Relaxed structures from a DFT study of these cases:
- the reaction O-H* + Hf(NMe2)4 → O-Hf(NMe2)3* + HNMe2 (Hf(NMe2)4 = tetrakis(dimethylamido)hafnium) at a full inhibitor layer of butanethiol (bound by BuSH + OH* → C4H9S* + H2O; 3.3 per nm²) on amorphous HfO2 with 6.7 OH per nm²
- the reaction Hf(NMe2)4 → HfC8H24N4(H)* (in which the surface's O-H bond parts, with what it took from the surface in brackets; Hf(NMe2)4 = tetrakis(dimethylamido)hafnium) at a full inhibitor layer of butanethiol (bound by BuSH + OH* → C4H9S* + H2O; 3.3 per nm²) on amorphous HfO2 with 6.7 OH per nm²
- tetrakis(dimethylamido)hafnium adsorbed on a full inhibitor layer of butanethiol (bound by BuSH + OH* → C4H9S* + H2O; 3.3 per nm²), less one molecule per cell, on amorphous HfO2 with 6.7 OH per nm²
- the reaction [C4H9S]* + Hf(NMe2)4 → NMe2* + [C4H9S]Hf(NMe2)3 (Hf(NMe2)4 = tetrakis(dimethylamido)hafnium) at a full inhibitor layer of butanethiol (bound by BuSH + OH* → C4H9S* + H2O; 3.3 per nm²) on amorphous HfO2 with 6.7 OH per nm²
- tetrakis(dimethylamido)hafnium adsorbed on a full inhibitor layer of butanethiol (bound by BuSH + OH* → C4H9S* + H2O; 3.3 per nm²) on amorphous HfO2 with 6.7 OH per nm²
- the reaction [C4H9S]* + Hf(NMe2)4 → NMe2* + [C4H9S]Hf(NMe2)3 (Hf(NMe2)4 = tetrakis(dimethylamido)hafnium) at a full inhibitor layer of butanethiol (bound by BuSH + OH* → C4H9S* + H2O; 3.3 per nm²), less one molecule per cell, on amorphous HfO2 with 6.7 OH per nm²
- the reaction Hf(NMe2)4 → HfC8H24N4(H)* (in which the surface's O-H bond parts, with what it took from the surface in brackets; Hf(NMe2)4 = tetrakis(dimethylamido)hafnium) at a full inhibitor layer of butanethiol (bound by BuSH + OH* → C4H9S* + H2O; 3.3 per nm²), less one molecule per cell, on amorphous HfO2 with 6.7 OH per nm²
- the reaction O-H* + Hf(NMe2)4 → O-Hf(NMe2)3* + HNMe2 (Hf(NMe2)4 = tetrakis(dimethylamido)hafnium) at a full inhibitor layer of butanethiol (bound by BuSH + OH* → C4H9S* + H2O; 3.3 per nm²), less one molecule per cell, on amorphous HfO2 with 6.7 OH per nm²

They can include metastable forms and reference structures, such as a clean host or a free molecule. Learned potentials proposed many of the starting structures, and made any amorphous part.

A slab (C20H62Hf29N4O60S3), relaxed in r2SCAN+rVV10 with the first 49 atoms held:
178
Lattice="11.0452 0 0 -0.3012 10.8186 0 0 0 32.5" pbc="T T F"
H 3.936 6.808 6
O 4.147 7.473 6.655
H 0.503 1.544 7.021
H 2.618 3.776 7.005
O 1.034 0.885 7.479
O 1.971 3.436 7.627
H 6.892 8.544 7.691
O 1.544 9.102 7.869
O 9.528 8.735 8.066
Hf 3.057 7.979 8.209
H 4.377 10.627 8.22
O 2.018 6.307 8.3
O 4.565 9.685 8.312
O 6.901 8.257 8.61
Hf -0.088 9.996 8.559
O 10.165 4.413 8.75
Hf 2.333 1.742 8.914
O 4.261 1.958 8.916
Hf 1.026 4.792 8.981
H 6.879 6.044 8.958
O 9.872 0.572 9.287
O 6.962 5.309 9.578
O 7.571 2.533 9.751
Hf 8.725 8.243 9.782
O 1.72 0.124 9.932
Hf 5.617 9.168 10.042
O 1.548 3.061 10.13
Hf 8.717 4.309 10.109
O 3.958 7.954 10.117
Hf 5.618 2.347 10.356
O 9.403 6.454 10.389
O 10.53 9.066 10.431
O 5.564 0.263 10.567
Hf 8.797 1.012 10.78
O 7.66 9.826 10.836
O 0.983 5.385 10.872
O 5.046 4.194 10.951
O 6.887 7.56 10.973
O 9.74 2.813 11.216
Hf 6.206 5.764 11.69
O 1.466 8.172 11.661
Hf 0.733 10.249 11.7
Hf -0.152 6.857 11.828
Hf 0.517 3.438 11.92
O 7.726 4.499 11.956
O 4.279 2.079 12.061
O 6.846 1.814 12.203
Hf 3.387 7.977 12.179
O 5.192 9.052 12.168
O 9.961 0.193 12.264
O 1.009 1.497 12.364
O 4.18 6.153 12.365
O 10.272 5.032 12.584
O 2.799 10.175 12.596
Hf 5.134 0.32 12.692
Hf 7.38 8.72 12.739
Hf 4.019 3.968 12.788
O 9.391 8.121 12.8
O 2.037 4.174 13.189
O 6.829 6.867 13.388
Hf 7.362 3.176 13.6
O 5.77 4.393 13.593
O 6.664 10.453 13.559
O 0.413 9.893 13.71
O 0.385 6.843 13.908
Hf 10.765 1.066 13.997
O -0.035 3.14 14.222
O 8.82 1.777 14.323
O 3.03 8.048 14.276
O 3.773 2.823 14.535
O 4.391 0.181 14.646
Hf 10.26 5.128 14.561
Hf 2.214 10.067 14.741
O 8.27 4.735 14.777
Hf 10.131 8.6 14.752
O 7.876 8.692 14.928
O 6.424 1.912 15.015
O 1.537 1.157 15.08
Hf 1.913 3.346 15.132
H 4.887 7.28 15.053
Hf 7.87 0.236 15.191
Hf 7.483 6.627 15.25
Hf 1.88 6.788 15.424
O 9.558 10.523 15.363
O 3.267 5.244 15.59
O 9.5 6.818 15.586
O 0.777 5.004 15.83
O 5.468 6.993 15.78
O 0.904 8.601 15.828
Hf 4.61 1.753 15.987
O 5.187 3.684 16.811
O 2.814 2.671 16.939
H 7.992 3.521 16.873
H 6.12 3.598 17.024
Hf 4.509 5.681 17.157
S 3.124 10.378 17.217
O 2.752 6.946 17.317
S 6.701 0.758 17.438
H 2.283 2.026 17.417
H 10.459 2.486 17.418
H 10.032 4.898 17.378
H 1.223 0.454 17.721
S 7.198 5.657 17.691
C 8.087 4.071 17.813
H 2.842 7.784 17.789
H 5.206 8.275 17.923
H 8.006 8.302 17.869
H 1.067 9.58 18.092
C 9.54 4.304 18.152
C 1.583 10.538 18.199
C 10.3 3.004 18.377
O 5.112 7.443 18.399
H 1.162 3.992 18.457
H 7.604 3.497 18.607
H 9.535 7.792 18.594
C 8.603 8.354 18.785
H 8.89 9.41 18.923
H 9.695 2.323 18.986
H 6.505 9.735 19.04
H 3.795 3.127 19.103
C 0.574 3.303 19.064
H 9.595 4.911 19.056
C 6.214 10.785 19.075
H 1.174 2.412 19.244
H 5.443 0.016 19.287
N 4.415 5.156 19.342
H 5.525 3.348 19.394
C 2.142 0.042 19.659
C 4.533 3.722 19.653
H 2.299 5.128 19.652
H 2.604 1.033 19.755
H 3.053 6.706 19.843
N 7.867 7.856 19.924
H 8.387 0.497 19.989
H 7.187 1.778 20.043
H 0.394 3.775 20.034
C 3.193 5.642 20.014
H 0.093 0.596 20.064
C 7.319 0.694 20.144
Hf 6.165 6.658 20.118
H 2.574 10.157 20.057
H 3.954 8.675 20.27
H 0.187 9.758 20.464
C 0.573 10.783 20.503
H 4.374 3.542 20.72
H 9.041 5.561 20.858
H 8.634 3.847 21.082
H 3.254 5.482 21.099
C 8.579 8.202 21.14
H 9.588 7.754 21.164
H 8.719 9.289 21.239
N 7.033 5.225 21.34
C 4.067 8.535 21.347
C 8.43 4.871 21.44
C 6.909 0.265 21.549
N 5.151 7.62 21.626
H 6.553 9.991 21.59
H 5.896 0.635 21.747
H 3.104 8.173 21.746
H 4.245 9.525 21.792
C 1.125 0.375 21.947
H 1.455 1.416 22.004
H 6.261 3.351 21.999
H 8.045 7.851 22.027
C 6.258 4.42 22.261
H 5.217 4.753 22.295
H 1.603 10.574 22.397
H 8.871 0.385 22.457
H 8.779 4.913 22.485
H 0.226 0.277 22.557
C 7.865 0.781 22.616
H 7.935 1.871 22.596
C 5.402 7.565 23.05
H 6.66 4.497 23.284
H 6.217 6.878 23.274
H 5.671 8.557 23.449
H 7.545 0.484 23.617
H 4.51 7.232 23.606

A slab (C10H35Hf28NO60S2), relaxed in r2SCAN+rVV10 with the first 49 atoms held:
136
Lattice="11.0452 0 0 -0.3012 10.8186 0 0 0 32.5" pbc="T T F"
H 3.936 6.808 6
O 4.147 7.473 6.655
H 0.503 1.544 7.021
H 2.618 3.776 7.005
O 1.034 0.885 7.479
O 1.971 3.436 7.627
H 6.892 8.544 7.691
O 1.544 9.102 7.869
O 9.528 8.735 8.066
Hf 3.057 7.979 8.209
H 4.377 10.627 8.22
O 2.018 6.307 8.3
O 4.565 9.685 8.312
O 6.901 8.257 8.61
Hf -0.088 9.996 8.559
O 10.165 4.413 8.75
Hf 2.333 1.742 8.914
O 4.261 1.958 8.916
Hf 1.026 4.792 8.981
H 6.879 6.044 8.958
O 9.872 0.572 9.287
O 6.962 5.309 9.578
O 7.571 2.533 9.751
Hf 8.725 8.243 9.782
O 1.72 0.124 9.932
Hf 5.617 9.168 10.042
O 1.548 3.061 10.13
Hf 8.717 4.309 10.109
O 3.958 7.954 10.117
Hf 5.618 2.347 10.356
O 9.403 6.454 10.389
O 10.53 9.066 10.431
O 5.564 0.263 10.567
Hf 8.797 1.012 10.78
O 7.66 9.826 10.836
O 0.983 5.385 10.872
O 5.046 4.194 10.951
O 6.887 7.56 10.973
O 9.74 2.813 11.216
Hf 6.206 5.764 11.69
O 1.466 8.172 11.661
Hf 0.733 10.249 11.7
Hf -0.152 6.857 11.828
Hf 0.517 3.438 11.92
O 7.726 4.499 11.956
O 4.279 2.079 12.061
O 6.846 1.814 12.203
Hf 3.387 7.977 12.179
O 5.192 9.052 12.168
O 9.969 0.187 12.261
O 1.006 1.497 12.362
O 4.187 6.16 12.358
O 10.284 5.039 12.617
O 2.803 10.201 12.582
Hf 5.104 0.315 12.692
Hf 7.377 8.736 12.735
Hf 4.031 3.97 12.794
O 9.388 8.11 12.818
O 2.048 4.131 13.158
O 6.799 6.874 13.399
O 6.663 10.457 13.528
Hf 7.38 3.168 13.595
O 5.793 4.41 13.592
O 0.432 9.896 13.723
O 0.385 6.845 13.931
Hf 10.785 1.072 13.998
O -0.022 3.146 14.246
O 3.002 8.107 14.249
O 8.849 1.797 14.287
O 3.838 2.764 14.486
Hf 10.3 5.118 14.607
O 4.422 0.157 14.66
O 8.289 4.718 14.829
Hf 10.141 8.588 14.767
Hf 2.237 10.091 14.76
O 7.841 8.665 14.928
O 6.47 1.924 15.044
Hf 7.868 0.262 15.148
O 1.581 1.188 15.075
Hf 1.975 3.325 15.117
Hf 7.469 6.592 15.195
O 3.321 5.259 15.331
O 9.559 10.511 15.335
H 5.106 6.05 15.352
Hf 1.934 6.821 15.391
O 9.475 6.807 15.639
O 0.834 5.01 15.868
O 0.908 8.593 15.855
Hf 4.632 1.764 16.007
O 5.702 6.158 16.131
O 3.059 3.039 16.867
H 6.432 3.599 17.001
O 5.492 3.417 17.071
H 6.046 8.775 17.225
Hf 4.015 4.926 17.257
O 2.865 6.824 17.255
S 3.027 10.554 17.271
S 6.771 0.332 17.427
H 8.564 9.185 17.535
H 0.643 10.573 17.516
H 2.948 7.584 17.839
H 1.662 1.335 17.862
H 7.615 6.871 17.909
C 1.754 0.262 18.044
C 6.476 9.408 18.007
H 10.086 7.269 18.162
C 7.889 8.969 18.371
H 1.73 4.02 18.525
C 8.009 7.493 18.732
O 4.979 5.667 18.847
H 5.555 6.43 18.807
H 5.808 9.358 18.87
N 2.496 4.476 19.014
C 9.446 7.086 19.029
H 1.366 6.238 19.176
H 8.249 9.576 19.208
H 3.448 2.619 19.284
H 9.521 6.026 19.283
C 1.393 10.774 19.53
H 10.597 0.094 19.642
H 7.368 7.263 19.591
H 1.438 9.689 19.685
C 1.971 5.594 19.811
C 3.134 3.47 19.887
H 9.839 7.662 19.871
H 2.572 0.376 20.034
H 0.381 1.596 19.976
C 0.422 0.515 20.157
H 2.817 6.159 20.199
H 4.004 3.928 20.355
H 1.363 5.229 20.645
H 2.44 3.126 20.662
C 0.327 0.245 21.652
H 0.03 9.99 21.857
H 10.458 0.661 22.079
H 1.174 0.683 22.184

A molecule (C10H27HfN3S), relaxed in r2SCAN+rVV10:
42
C10H27HfN3S
C 2.752 -1.429 -2.27
C 1.768 -1.471 -3.433
C 0.534 -0.595 -3.216
C -0.392 -1.132 -2.135
S -1.834 -0.029 -1.825
H 3.64 -2.029 -2.478
H 3.079 -0.403 -2.081
H 2.313 -1.806 -1.344
H 1.454 -2.504 -3.62
H 2.275 -1.14 -4.343
H 0.844 0.418 -2.944
H -0.037 -0.507 -4.144
H 0.185 -1.292 -1.209
H -0.783 -2.115 -2.411
Hf -0.894 0.35 0.393
C -0.564 -1.194 2.933
N -0.769 -1.344 1.504
C -0.941 -2.73 1.13
H -1.401 -1.613 3.511
H 0.352 -1.704 3.265
H -0.47 -0.138 3.204
H -1.143 -2.822 0.062
H -1.783 -3.19 1.667
H -0.045 -3.326 1.36
C 1.126 2.332 -0.591
N 0.945 1.184 0.277
C 2.163 0.826 0.968
H 1.891 2.145 -1.359
H 1.441 3.222 -0.025
H 0.195 2.579 -1.111
H 1.996 -0.038 1.614
H 2.967 0.568 0.262
H 2.532 1.653 1.591
C -1.795 3.037 1.807
N -2.042 1.673 1.398
C -3.328 1.187 1.863
H -0.813 3.367 1.463
H -2.549 3.724 1.399
H -1.821 3.14 2.902
H -3.487 0.148 1.551
H -3.402 1.219 2.96
H -4.158 1.781 1.455
